Relaxed structures from a DFT study of Re vacancy in Al6Re (Cmcm)

They can include metastable forms and reference structures, such as a clean host or a free molecule. Learned potentials proposed many of the starting structures, and made any amorphous part.

A periodic cell (Al192Re31), relaxed in r2SCAN:
223
Lattice="0 -13.1459 -8.9986 0 13.1459 -8.9986 15.1801 0 8.9986" pbc="T T T"
Al 1.371 1.361 -15.806
Al 0.008 -0.843 -14.39
Al 1.352 -3.379 -13.465
Al 5.142 0.131 -13.472
Al 2.437 0.183 -13.466
Al 1.343 3.192 -13.485
Al 3.777 -2.186 -12.867
Al 0.116 -5.702 -12.589
Al 7.609 0.866 -12.565
Al 3.787 4.134 -12.544
Al 1.384 -7.896 -11.438
Al 2.424 -4.916 -11.342
Al 1.374 -1.374 -11.279
Al 6.201 -1.375 -11.288
Al 1.366 5.212 -11.297
Re 0.002 -3.563 -11.226
Al 8.962 -1.363 -11.229
Re 3.789 -0.281 -11.231
Al 2.428 1.938 -11.169
Al 5.152 1.93 -11.217
Re 0.004 3.012 -11.223
Re 7.592 3.003 -11.225
Re 3.798 6.311 -11.228
Re 0.01 9.577 -11.213
Al 5.213 -4.699 -11.085
Al 3.751 -2.516 -10.069
Al 0.053 -5.757 -9.944
Al 7.597 0.845 -9.9
Al 0.01 0.895 -9.844
Al 3.82 4.228 -9.812
Al 5.173 6.662 -9.058
Al 1.351 -9.71 -9.039
Al 2.43 -6.662 -8.989
Al 5.136 -6.629 -8.987
Al 1.342 -3.289 -9.011
Al 8.924 -3.282 -8.974
Al 6.262 -3.193 -8.991
Al 2.467 -0.089 -8.985
Al 5.133 -0.055 -8.986
Al 10.056 0.006 -8.979
Al 12.712 0.01 -8.977
Al 6.289 3.202 -8.998
Al 1.324 3.333 -8.964
Al 8.934 3.286 -8.981
Al 2.417 6.658 -9.033
Al 1.354 9.802 -8.939
Al 3.778 -10.76 -8.198
Al 3.814 -4.222 -8.19
Al 11.391 -4.153 -8.06
Al 15.166 -0.886 -8.08
Al 7.607 -0.849 -8.056
Al 3.754 2.342 -8.145
Al 11.389 2.424 -8.069
Al 7.546 5.711 -8.097
Al 7.634 -7.421 -8.004
Al 0.025 5.752 -8.012
Al 3.806 8.999 -7.989
Al 5.195 4.449 -6.888
Re 0.015 -9.575 -6.753
Al 1.363 1.343 -6.782
Al 8.978 7.95 -6.775
Re 3.789 -12.899 -6.731
Re 7.571 -9.585 -6.739
Al 2.421 -8.499 -6.679
Al 5.167 -8.501 -6.695
Re 3.798 -6.302 -6.749
Re 11.361 -6.296 -6.727
Al 1.376 -5.214 -6.72
Al 6.221 -5.214 -6.725
Al 8.954 -5.204 -6.678
Re 0.007 -3.017 -6.737
Re 7.587 -3.005 -6.735
Re 15.165 -2.997 -6.711
Al 2.427 -1.934 -6.721
Al 5.153 -1.929 -6.705
Al 10.021 -1.928 -6.734
Al 12.754 -1.92 -6.721
Re 3.792 0.275 -6.741
Re 11.382 0.283 -6.73
Al 6.21 1.365 -6.722
Al 8.96 1.365 -6.714
Al 13.816 1.364 -6.741
Re 7.597 3.571 -6.725
Al 12.751 4.637 -6.72
Al 10.007 4.659 -6.727
Al 3.845 6.677 -6.722
Al 6.244 8.009 -6.696
Al 2.396 11.188 -6.653
Al 5.205 11.221 -6.708
Al 1.307 7.915 -6.578
Al 2.348 4.581 -6.501
Al 3.795 -10.695 -5.47
Al 7.462 5.779 -5.476
Al 11.396 -4.161 -5.376
Al 3.796 -4.133 -5.447
Al 0.003 -0.856 -5.423
Al 7.588 -0.869 -5.386
Al 11.383 2.412 -5.383
Al 0.135 5.675 -5.371
Al 0.005 -7.51 -5.306
Al 7.594 -7.493 -5.324
Al 3.797 2.357 -5.293
Al 3.787 8.796 -5.158
Re 2.447 6.622 -4.551
Al 6.243 -9.917 -4.483
Al 8.921 -9.889 -4.489
Al 2.475 -6.551 -4.489
Al 5.118 -6.563 -4.493
Al 10.068 -6.572 -4.478
Al 12.757 -6.593 -4.484
Al 1.335 -3.254 -4.484
Al 6.248 -3.255 -4.487
Al 8.923 -3.256 -4.476
Al 13.872 -3.289 -4.467
Al 2.44 -0.004 -4.489
Al 5.127 -0.022 -4.488
Al 10.056 -0.019 -4.481
Al 12.715 0.011 -4.48
Al 1.305 3.153 -4.474
Al 6.225 3.345 -4.452
Al 8.9 3.31 -4.476
Al 13.852 3.256 -4.49
Al 10.035 6.562 -4.484
Al 12.707 6.568 -4.479
Al 6.24 9.812 -4.473
Al 8.91 9.855 -4.476
Al 5.088 6.617 -4.272
Al 3.715 4.433 -3.742
Al 11.387 -8.986 -3.58
Al 7.603 -5.657 -3.636
Al 3.784 -2.38 -3.602
Al 11.39 -2.418 -3.567
Al 7.596 0.874 -3.59
Al 11.38 4.148 -3.572
Al 15.169 7.501 -3.644
Al 11.382 10.726 -3.562
Al 15.151 0.85 -3.528
Al 7.552 7.377 -3.46
Al 6.228 -7.936 -2.299
Al 8.961 -7.948 -2.28
Al 2.423 -4.629 -2.275
Al 5.163 -4.626 -2.3
Al 13.803 5.191 -2.291
Al 10.024 -11.22 -2.226
Al 12.755 -11.226 -2.239
Al 13.818 -7.913 -2.215
Re 11.367 -6.852 -2.228
Al 12.78 -4.672 -2.248
Al 10.031 -4.625 -2.241
Re 7.576 -3.563 -2.227
Al 1.367 -1.355 -2.232
Al 6.213 -1.351 -2.233
Al 8.958 -1.361 -2.226
Al 13.816 -1.364 -2.201
Re 11.388 -0.282 -2.232
Re 3.788 -0.238 -2.234
Al 5.197 1.93 -2.226
Al 10.018 1.915 -2.238
Al 12.754 1.925 -2.213
Al 2.406 1.957 -2.202
Re 7.603 2.993 -2.232
Al 6.215 5.166 -2.204
Al 8.963 5.202 -2.168
Re 11.385 6.292 -2.233
Al 10.009 8.493 -2.214
Al 12.745 8.512 -2.245
Re 7.6 9.582 -2.231
Re 11.386 12.863 -2.227
Al 7.661 -5.723 -0.959
Al 3.797 4.283 -1.011
Al 15.11 7.389 -0.977
Al 11.402 -8.996 -0.898
Al 3.787 -2.419 -0.901
Al 11.396 -2.416 -0.882
Al 7.59 0.86 -0.895
Al 11.377 4.148 -0.888
Al 11.388 10.733 -0.871
Al 0.007 0.897 -0.849
Al 7.551 7.454 -0.84
Al 13.863 -9.845 0.01
Al 10.06 -6.595 0.028
Al 12.715 -6.55 0.009
Al 6.24 -3.316 0.033
Al 8.916 -3.279 0.016
Al 13.861 -3.337 0.02
Al 2.471 -0.067 0.024
Al 5.128 -0.036 0.017
Al 10.058 0.001 0.018
Al 12.713 0.011 0.015
Al 6.237 3.321 -0.002
Al 8.912 3.278 0.023
Al 13.844 3.306 0.013
Al 10.054 6.586 0.023
Al 12.706 6.552 0.032
Al 13.861 9.84 0.033
Al 11.385 -4.153 0.929
Al 7.598 -0.866 0.927
Al 15.163 -0.903 0.889
Al 11.386 2.42 0.934
Al 15.121 -7.373 1.027
Al 12.757 -1.93 2.243
Al 6.213 1.351 2.218
Re 11.388 -6.293 2.275
Al 13.809 -5.197 2.347
Re 7.613 -2.99 2.276
Al 10.023 -1.919 2.274
Re 11.386 0.278 2.269
Al 13.805 1.344 2.259
Al 8.957 1.359 2.27
Re 15.158 3.538 2.261
Al 10.018 4.629 2.279
Al 12.764 4.665 2.278
Al 13.789 7.918 2.255
Al 11.385 -4.148 3.615
Al 7.592 -0.863 3.621
Al 11.388 2.407 3.618
Al 13.85 -3.24 4.526
Al 10.059 0.008 4.519
Al 12.715 -0.042 4.516
Al 13.85 3.324 4.515
Al 15.151 0.82 5.465
Al 13.811 -1.371 6.808
Re 15.169 3 6.754

A periodic cell (Al192Re31), relaxed in r2SCAN:
223
Lattice="0 -13.1459 -8.9986 0 13.1459 -8.9986 15.1801 0 8.9986" pbc="T T T"
Al 1.404 1.41 -15.748
Al 1.376 -3.132 -13.568
Al 2.433 -0.06 -13.52
Al 5.102 0.052 -13.495
Al 1.344 3.407 -13.47
Al 0.024 -5.38 -13.272
Al 0.02 1 -12.692
Al 3.837 -2.397 -12.615
Al 7.573 0.899 -12.598
Al 3.805 4.144 -12.438
Al 0.013 7.402 -12.391
Re 0.011 -3.557 -11.352
Al 2.401 -4.646 -11.326
Al 6.205 -1.342 -11.291
Al 8.942 -1.333 -11.255
Re 3.776 -0.259 -11.252
Al 2.438 1.952 -11.328
Al 1.422 5.285 -11.29
Al 1.422 -7.86 -11.203
Al 5.156 -4.615 -11.171
Al 1.377 -1.363 -11.224
Al 5.157 1.945 -11.212
Re 7.581 3.027 -11.236
Re 0.009 3.084 -11.154
Re 3.801 6.335 -11.153
Re 0.011 9.589 -11.146
Al 0.013 -5.743 -10.104
Al 0.005 0.804 -10.012
Al 3.77 -2.415 -9.927
Al 7.586 0.879 -9.908
Al 3.768 4.322 -9.632
Al 0.021 7.768 -9.225
Al 1.343 -9.74 -9.027
Al 2.466 -6.562 -9.024
Al 5.11 -6.595 -9.021
Al 1.321 -3.338 -9.028
Al 8.911 -3.277 -9.002
Al 6.252 -3.221 -9.009
Al 5.138 -0.079 -9.004
Al 2.456 0.036 -8.999
Al 10.067 0.025 -9.005
Al 12.736 -0.027 -9
Al 6.28 3.31 -8.982
Al 8.929 3.297 -9.002
Al 5.19 6.687 -8.976
Al 1.399 2.926 -8.936
Al 1.377 10.014 -8.93
Al 2.423 6.589 -8.774
Al 3.775 -10.699 -8.106
Al 7.592 -7.437 -8.094
Al 3.805 -4.153 -8.095
Al 11.445 -4.088 -8.069
Al 7.615 -0.856 -8.09
Al 15.166 -0.893 -8.071
Al 3.898 2.314 -8.148
Al 11.401 2.429 -8.102
Al 7.57 5.753 -8.069
Al 3.742 8.912 -8.042
Al 5.154 -8.49 -6.75
Al 1.379 1.303 -6.751
Al 6.257 1.358 -6.753
Re 7.612 3.586 -6.75
Al 2.562 4.394 -6.758
Al 5.224 4.816 -6.754
Re 3.778 -12.869 -6.748
Re 7.576 -9.566 -6.749
Al 2.417 -8.469 -6.749
Re 3.792 -6.286 -6.749
Re 11.415 -6.244 -6.749
Al 1.375 -5.211 -6.749
Al 6.224 -5.21 -6.748
Al 8.983 -5.174 -6.749
Re 0.003 -3.02 -6.749
Re 7.58 -2.995 -6.749
Al 2.409 -1.931 -6.747
Al 5.158 -1.94 -6.747
Al 10.017 -1.916 -6.75
Al 12.772 -1.885 -6.749
Re 3.824 0.242 -6.75
Re 11.394 0.299 -6.75
Al 8.984 1.389 -6.749
Al 13.795 1.391 -6.75
Re 0.013 3.625 -6.75
Al 10.028 4.672 -6.75
Al 12.762 4.675 -6.749
Al 0.54 6.132 -6.747
Al 8.973 7.945 -6.75
Al 6.198 8.011 -6.748
Re 1.503 8.41 -6.75
Al 2.367 11.199 -6.749
Al 5.18 11.195 -6.749
Al 3.741 8.906 -5.452
Al 3.775 -10.697 -5.392
Al 7.593 -7.437 -5.405
Al 3.805 -4.157 -5.397
Al 11.445 -4.088 -5.429
Al 7.613 -0.854 -5.41
Al 15.165 -0.893 -5.429
Al 3.9 2.33 -5.376
Al 11.4 2.428 -5.397
Al 7.57 5.753 -5.433
Al 2.426 6.577 -4.725
Al 1.402 2.927 -4.566
Al 6.234 -9.841 -4.49
Al 8.9 -9.822 -4.494
Al 2.465 -6.566 -4.473
Al 5.11 -6.6 -4.477
Al 12.744 -6.551 -4.522
Al 10.075 -6.528 -4.509
Al 1.321 -3.339 -4.47
Al 8.911 -3.275 -4.497
Al 6.253 -3.221 -4.49
Al 13.773 -3.043 -4.466
Al 5.137 -0.069 -4.494
Al 2.458 0.047 -4.499
Al 10.066 0.023 -4.494
Al 12.736 -0.027 -4.499
Al 6.279 3.311 -4.517
Al 8.929 3.298 -4.497
Al 13.858 3.349 -4.494
Al 10.067 6.586 -4.503
Al 5.189 6.676 -4.524
Al 12.725 6.671 -4.497
Al 6.254 9.8 -4.545
Al 8.919 9.886 -4.496
Al 3.766 4.304 -3.844
Al 11.433 -8.979 -3.596
Al 7.586 -5.659 -3.638
Al 3.77 -2.409 -3.577
Al 7.587 0.88 -3.591
Al 11.38 4.192 -3.599
Al 11.398 10.77 -3.636
Al 11.3 -2.421 -3.524
Al 0.006 0.806 -3.487
Al 7.648 7.421 -3.525
Al 13.767 5.258 -2.431
Al 10.009 -11.2 -2.261
Al 8.968 -7.927 -2.304
Re 11.379 -6.827 -2.263
Al 12.786 -4.652 -2.318
Al 5.156 -4.614 -2.333
Al 1.377 -1.363 -2.277
Al 5.157 1.946 -2.285
Al 12.75 1.95 -2.345
Re 7.581 3.027 -2.263
Re 0.01 3.085 -2.345
Al 6.215 5.23 -2.28
Re 3.801 6.335 -2.344
Al 10.022 8.53 -2.285
Re 7.57 9.598 -2.267
Re 11.391 12.891 -2.256
Al 12.75 -11.195 -2.156
Al 6.214 -7.917 -2.216
Al 2.402 -4.644 -2.174
Al 10.022 -4.615 -2.217
Re 7.57 -3.547 -2.233
Al 13.801 -1.355 -2.155
Al 6.204 -1.342 -2.209
Al 8.942 -1.333 -2.244
Re 3.776 -0.258 -2.245
Re 11.391 -0.255 -2.244
Al 10.009 1.946 -2.24
Al 2.438 1.953 -2.17
Al 8.967 5.219 -2.196
Re 11.379 6.319 -2.238
Al 12.786 8.495 -2.182
Al 13.767 -7.888 -2.069
Al 7.649 -5.725 -0.977
Al 3.805 4.149 -1.049
Al 11.3 10.725 -0.977
Al 11.379 -8.954 -0.902
Al 3.837 -2.398 -0.887
Al 11.397 -2.376 -0.865
Al 7.573 0.899 -0.901
Al 11.433 4.167 -0.904
Al 7.586 7.487 -0.864
Al 0.02 1 -0.808
Al 15.106 5.079 -0.076
Al 13.858 -9.797 -0.006
Al 10.067 -6.559 0.003
Al 12.725 -6.474 -0.003
Al 13.865 -3.36 -0.027
Al 6.253 -3.348 0.045
Al 8.919 -3.261 -0.005
Al 2.433 -0.061 0.022
Al 10.045 0.017 -0.001
Al 5.102 0.052 -0.002
Al 12.713 0.103 -0.001
Al 6.235 3.304 -0.01
Al 8.901 3.324 -0.006
Al 10.074 6.618 0.009
Al 12.743 6.594 0.021
Al 13.773 10.105 -0.035
Al 13.759 2.908 0.071
Al 15.175 -7.397 0.887
Al 11.386 -4.136 0.912
Al 7.565 -0.853 0.904
Al 15.172 -0.902 0.882
Al 11.285 2.443 0.929
Re 15.178 -9.564 2.249
Re 11.404 -6.272 2.249
Al 13.825 -5.202 2.249
Re 7.644 -2.983 2.249
Al 10.028 -1.9 2.249
Re 11.366 0.288 2.249
Al 13.833 1.295 2.249
Al 6.188 1.39 2.25
Al 8.918 1.359 2.249
Al 10.026 4.693 2.249
Al 12.831 4.735 2.249
Al 13.872 8.363 2.249
Al 12.773 -1.906 2.25
Al 15.174 -7.396 3.612
Al 11.385 -4.136 3.587
Al 7.565 -0.853 3.594
Al 15.173 -0.902 3.618
Al 11.284 2.443 3.569
Al 13.759 2.908 4.427
Al 13.865 -3.36 4.526
Al 10.045 0.016 4.499
Al 12.713 0.104 4.499
Al 15.107 5.077 4.577
Al 13.802 -1.354 6.653

A periodic cell (Al192Re31), relaxed in r2SCAN:
223
Lattice="0 -13.1459 -8.9986 0 13.1459 -8.9986 15.1801 0 8.9986" pbc="T T T"
Al 0.046 -0.928 -17.101
Al 1.412 1.37 -15.751
Al 0.032 -3.234 -15.748
Al 0.052 -0.932 -14.382
Al 1.402 -3.448 -13.496
Al 5.126 0.027 -13.491
Al 2.467 0.086 -13.486
Al 1.348 3.293 -13.478
Al 3.806 -2.383 -12.704
Al 7.586 0.881 -12.593
Al 0.005 7.447 -12.605
Al 3.772 4.093 -12.372
Al 1.341 -7.904 -11.353
Re 0.011 -3.563 -11.281
Al 1.363 -1.353 -11.312
Al 6.218 -1.367 -11.31
Al 8.946 -1.351 -11.255
Al 5.17 1.928 -11.252
Al 5.176 -4.658 -11.18
Re 3.781 -0.278 -11.235
Al 2.408 1.941 -11.218
Re 0.002 3.014 -11.237
Re 7.586 3.004 -11.236
Re 3.795 6.32 -11.184
Re 0.01 9.588 -11.218
Al 2.427 -4.655 -11.148
Al 1.355 5.241 -11.139
Al 3.797 -2.486 -9.989
Al 0.008 -5.719 -9.926
Al 0.02 0.883 -9.889
Al 7.572 0.856 -9.905
Al 3.796 4.455 -9.448
Al 1.337 -9.85 -9.012
Al 2.458 -6.63 -9.013
Al 5.109 -6.61 -9
Al 8.916 -3.317 -8.984
Al 1.333 -3.22 -8.997
Al 6.247 -3.223 -8.992
Al 2.416 -0.242 -8.981
Al 5.162 -0.22 -8.984
Al 12.746 -0.085 -8.989
Al 10.071 0.012 -9.002
Al 1.326 3.334 -8.979
Al 6.252 3.279 -8.99
Al 8.913 3.299 -8.996
Al 5.191 6.739 -8.995
Al 2.395 6.757 -8.995
Al 1.396 9.707 -9.007
Al 3.787 2.05 -8.63
Al 3.813 -10.713 -8.092
Al 7.601 -7.454 -8.09
Al 3.791 -4.156 -8.069
Al 11.486 -4.131 -8.058
Al 7.635 -0.862 -8.069
Al 11.38 2.41 -8.087
Al 7.554 5.733 -8.073
Al 0.103 5.774 -8.055
Al 3.726 8.904 -7.978
Al 12.736 -1.889 -6.752
Re 3.783 0.306 -6.775
Al 1.382 1.391 -6.828
Al 6.19 1.385 -6.823
Re 7.575 3.574 -6.757
Al 5.185 4.823 -6.785
Al 2.381 4.928 -6.811
Re 3.821 -12.858 -6.735
Re 7.593 -9.581 -6.747
Al 2.418 -8.515 -6.747
Al 5.168 -8.495 -6.747
Re 3.785 -6.308 -6.745
Re 11.387 -6.294 -6.742
Al 1.376 -5.223 -6.737
Al 6.211 -5.222 -6.744
Al 8.967 -5.198 -6.746
Re 7.578 -3.008 -6.739
Al 2.434 -1.936 -6.693
Al 5.149 -1.923 -6.686
Al 9.999 -1.93 -6.74
Re 11.377 0.275 -6.746
Al 13.797 1.33 -6.745
Al 8.95 1.371 -6.73
Al 10.005 4.644 -6.749
Al 12.753 4.624 -6.747
Re 1.507 7.788 -6.712
Al 8.963 7.921 -6.746
Al 6.191 7.994 -6.729
Al 5.185 11.171 -6.733
Al 2.47 11.264 -6.721
Al 3.78 2.55 -5.632
Al 3.739 8.83 -5.462
Al 3.813 -10.675 -5.387
Al 7.601 -7.451 -5.407
Al 11.478 -4.132 -5.422
Al 7.575 -0.861 -5.398
Al 11.378 2.403 -5.393
Al 0.138 5.725 -5.42
Al 7.545 5.723 -5.431
Al 3.791 -4.211 -5.348
Al 8.915 -9.87 -4.496
Al 6.245 -9.817 -4.483
Al 2.462 -6.667 -4.474
Al 5.112 -6.652 -4.484
Al 12.701 -6.666 -4.494
Al 10.056 -6.54 -4.489
Al 1.32 -3.26 -4.494
Al 6.26 -3.272 -4.498
Al 8.922 -3.305 -4.502
Al 12.743 -0.091 -4.504
Al 2.462 0.044 -4.512
Al 10.065 -0.01 -4.496
Al 5.11 0.088 -4.505
Al 1.333 3.301 -4.537
Al 6.243 3.25 -4.525
Al 8.907 3.317 -4.499
Al 13.858 3.277 -4.497
Al 10.054 6.532 -4.503
Al 2.432 6.648 -4.499
Al 5.176 6.604 -4.505
Al 12.721 6.581 -4.501
Al 6.248 9.805 -4.529
Al 8.915 9.859 -4.499
Al 13.791 -3.153 -4.418
Al 3.793 4.186 -3.704
Al 11.374 -9.004 -3.581
Al 7.578 -5.695 -3.621
Al 15.065 -5.669 -3.641
Al 3.797 -2.368 -3.628
Al -0.001 0.891 -3.604
Al 7.592 0.873 -3.591
Al 15.162 0.884 -3.597
Al 11.384 4.155 -3.593
Al 11.382 10.76 -3.648
Al 11.317 -2.455 -3.506
Al 7.638 7.397 -3.535
Al 2.44 -4.629 -2.369
Al 12.761 -11.224 -2.257
Al 8.959 -7.943 -2.286
Al 5.165 -4.632 -2.348
Al 6.204 -1.356 -2.264
Al 1.376 -1.345 -2.262
Al 2.418 1.94 -2.255
Al 10.015 1.926 -2.264
Re 0 3.012 -2.256
Re 7.587 3.006 -2.253
Al 6.217 5.203 -2.257
Al 13.812 5.203 -2.336
Re 3.795 6.302 -2.301
Al 10.006 8.483 -2.291
Al 12.738 8.507 -2.306
Re 7.58 9.573 -2.258
Al 10.012 -11.227 -2.233
Al 6.201 -7.945 -2.195
Al 13.81 -7.944 -2.17
Re 11.389 -6.856 -2.246
Al 10.013 -4.657 -2.201
Al 12.744 -4.647 -2.196
Re 7.58 -3.567 -2.241
Al 8.942 -1.351 -2.223
Re 3.781 -0.269 -2.238
Re 11.383 -0.282 -2.249
Al 5.157 1.932 -2.222
Al 12.762 1.92 -2.246
Al 8.965 5.202 -2.205
Re 11.39 6.293 -2.242
Re 11.389 12.863 -2.247
Al 13.812 -1.344 -2.148
Al 7.653 -5.739 -0.964
Al 3.773 4.136 -0.989
Al 11.313 10.697 -0.973
Al 11.383 -8.993 -0.897
Al 3.806 -2.441 -0.89
Al 7.575 0.873 -0.904
Al 11.384 4.146 -0.907
Al 15.056 7.441 -0.931
Al 7.577 7.459 -0.864
Al 11.388 -2.373 -0.828
Al 13.796 9.988 -0.08
Al 13.855 -9.871 -0.001
Al 10.058 -6.606 0.012
Al 12.726 -6.562 0.009
Al 6.241 -3.336 0.033
Al 8.913 -3.283 0.004
Al 13.859 -3.327 0.007
Al 2.468 0.026 0.007
Al 5.121 -0.02 0.01
Al 10.048 0.031 0.001
Al 12.71 0.057 0.002
Al 6.254 3.315 -0.003
Al 8.92 3.273 0.002
Al 13.85 3.286 -0.002
Al 12.704 6.523 0.011
Al 10.057 6.603 0.001
Al 15.172 -7.456 0.915
Al 11.379 -4.184 0.902
Al 7.596 -0.862 0.916
Al 15.117 -0.877 0.911
Al 11.38 2.429 0.92
Re 15.178 -9.618 2.248
Al 10.026 -1.919 2.249
Re 15.172 3.583 2.239
Al 12.777 4.659 2.246
Re 11.396 -6.307 2.254
Al 13.82 -5.225 2.26
Re 7.631 -3 2.253
Re 15.178 -3.017 2.258
Al 12.744 -1.938 2.251
Re 11.388 0.281 2.252
Al 6.226 1.37 2.252
Al 8.959 1.362 2.257
Al 13.819 1.374 2.265
Al 10.022 4.643 2.254
Al 13.837 7.767 2.313
Al 15.171 -7.472 3.598
Al 11.38 -4.18 3.601
Al 7.593 -0.868 3.599
Al 15.177 -0.866 3.599
Al 11.385 2.42 3.597
Al 13.85 -3.296 4.5
Al 10.052 0.024 4.503
Al 12.716 0.023 4.495
Al 13.853 3.312 4.501
Al 13.818 -1.341 6.675
Al 15.169 0.879 8.101
